Relaxed point defects in TiPb2S4 (Pbam)

Each is one defect in a periodic cell, named by the atoms that it adds and removes. Nearby atoms may have rearranged, and its site needn't be the most stable one. Unless it was free, the lattice is the bulk crystal's, which may come from another functional.

One Pb vacancy (Pb23S48Ti12), relaxed in r2SCAN+rVV10:
83
Lattice="7.8801 -11.1906 0 0 22.3812 0 -15.7602 11.1906 11.3527" pbc="T T T"
S 7.001 -8.945 0.038
S 4.778 -3.371 0.011
S 1.063 9.013 0.024
S 2.968 14.587 0.015
S 0.983 20.242 0.013
Ti 0.33 0.189 0.062
S 4.701 7.905 0.062
Ti 3.82 -5.583 0.274
S 2.49 3.869 0.501
S 2.046 5.737 1.248
Pb 4.847 2.305 1.828
S -1.508 10.512 1.838
S -2.48 16.202 1.833
S 2.322 -4.917 1.908
Pb 2.953 -1.963 1.922
S -2.469 4.969 1.913
Pb -1.004 7.763 1.856
Pb 3.046 9.527 1.909
S 1.541 11.936 1.898
Pb 4.987 13.421 1.888
Pb 0.947 14.816 1.916
Pb -0.939 18.966 1.888
S -1.517 21.742 1.914
S 1.614 0.645 2.068
Ti 0.063 11.19 3.509
Ti -0.058 -0.005 3.608
S 1.002 8.946 3.688
S -0.989 13.365 3.719
S -3.083 18.931 3.71
S 0.904 -2.241 3.792
S -0.888 2.218 3.763
S -4.892 3.36 3.794
S -3.044 7.765 3.77
S -4.762 14.628 3.772
Ti -3.898 5.519 3.97
Ti -3.688 16.667 4.187
S -1.674 10.437 5.534
Pb -6.874 14.655 5.526
Pb -2.933 2.032 5.615
S -2.4 4.879 5.642
Pb -0.985 7.596 5.642
Pb -3.053 13.318 5.642
Pb -4.882 20.153 5.648
S -6.456 22.963 5.633
Pb -0.976 -3.435 5.672
S -1.529 -0.665 5.687
S -5.479 6.21 5.677
Pb -4.899 8.95 5.691
S -6.299 11.856 5.705
S -5.356 17.402 5.705
Pb -6.938 25.714 5.72
S -2.213 16.08 5.786
Ti -8.144 22.217 7.19
Ti -7.799 11.209 7.343
S -6.981 20.152 7.534
S -4.846 3.317 7.607
Ti -4.03 5.537 7.646
S -2.938 7.732 7.551
S -7.029 8.964 7.572
S -8.845 13.38 7.557
S -4.833 14.588 7.569
S -2.994 18.972 7.616
S -8.753 24.476 7.592
Ti -3.965 16.773 7.91
S -5.485 6.306 9.284
S -6.363 11.843 9.415
Pb -6.9 14.638 9.423
Pb -12.786 20.291 9.401
S -9.192 21.786 9.43
Pb -8.887 7.657 9.515
Pb -12.757 9.145 9.46
S -9.454 10.509 9.513
Pb -10.784 13.276 9.474
S -10.348 16.084 9.475
S -5.508 17.47 9.492
Pb -8.823 19.074 9.485
Pb -10.769 24.429 9.487
S -10.281 27.288 9.517
Pb -7.009 3.512 9.599
S -13.808 12.071 9.984
Ti -7.934 11.166 11.122
S -8.71 13.407 11.348
Ti -11.734 16.87 11.255
